Trigonal Ti6Sc2N from first principles

Ti6Sc2N was built from Ti6In2N (P-3m1; itself a constructed crystal) by replacing In by Sc.

How was it computed?
Our DFT code relaxed the cell in r2SCAN, with our DFT code's soft PAW datasets, plane waves to 500 eV, Gaussian smearing of 0.1 eV. A copy was also relaxed with the hybrid HSE06 (our DFT code) and PBEsol (our DFT code).

Computing times, on virtual CPUs of a shared AMD EPYC server
Method | k-points | One run
r2SCAN (our DFT code) | 6×6×7 | 58 s on 1 CPU
r2SCAN (VASP) | 6×6×7 | not given
PBEsol (our DFT code) | 6×6×7 | 25 s on 1 CPU
r2SCAN+SOC (our DFT code) | 6×6×7 | 96 s on 1 CPU
TM (VASP) | 6×6×7 | not given
HSE06 (our DFT code) | 6×6×7 | 67 s on 6 CPUs
HSE03 (our DFT code) | 6×6×7 | 64 s on 6 CPUs
RPA@r2SCAN (VASP) | n/a | not given
PBEsol+DMFT (w2dynamics) | 8×6×6 | not given
One run is the wall time to compute the 9-atom cell from scratch, at fixed geometry with those k-points, plus any analysis of its bands, orbitals and charges, which differs between methods. The RPA's time for a cell covers about twenty starts of its program, on the primitive cell and several k-meshes, which count as one run. DMFT's k-points and times are for primitive cells, which can have fewer atoms, and one run covers its bands and all the iterations of its loop.

HSE06 tends to make a metal's bands too wide and its moments too large, so a GGA is often nearer to measurement. The density of states is a broadened average over interpolated bands, and can be 20% or more from the value at the Fermi level itself. A review of the runs doubts the density of states, as the average over energy may be far from the value at the Fermi level itself, and can even change the other way.

Where are the atoms?
The crystal is trigonal (P-3m1). Its primitive cell in POSCAR format:
Ti6Sc2N
1.0
6.1251 0 0
-3.0626 5.3045 0
0 0 4.7769
N Ti Sc
1 6 2
Direct
0 0 0
0.1595 0.8405 0.249
0.8405 0.1595 0.751
0.1595 0.319 0.249
0.8405 0.681 0.751
0.681 0.8405 0.249
0.319 0.1595 0.751
0.3333 0.6667 0.7379
0.6667 0.3333 0.2621

What does the calculation predict?
Property | r2SCAN | HSE06 | PBEsol
Formation energy (eV/atom) | −0.421 | −0.416 | −0.414
Volume per atom (Å³) | 17.24 | 17.13 | 16.64
Bulk modulus (GPa) | n/a | 110 | 103
Density of states at E_F (states/eV per atom) | 0.95 | 0.55 | 1.11
Shear modulus (GPa) | n/a | n/a | 48
Debye temperature from elasticity (K) | n/a | n/a | 434

It has no band gap in r2SCAN, and the states at the Fermi level are mainly Ti d. It has none in HSE06 or HSE03 either. Dynamical mean-field theory (PBEsol+DMFT in w2dynamics; U = 4.6 eV and J = 0.57 eV on Ti d; a static U of 6 eV on N p) describes the paramagnet at 600 K. Such results depend on U and J, and some true Mott insulators stay metals. The paramagnet is a Fermi liquid. It has a mass enhancement of 1.2 and no large unscreened d moment.

What is known of its stability?
At 0 K, PBEsol finds no imaginary vibration at the zone centre. The RPA's numerical error is about 5 meV per atom in a crystal with a clear gap and 15 in one without, or at times three times that, so it doesn't resolve smaller differences. In RPA@r2SCAN (VASP), at the r2SCAN geometry, this crystal's formation energy from the elements is −0.378 eV/atom.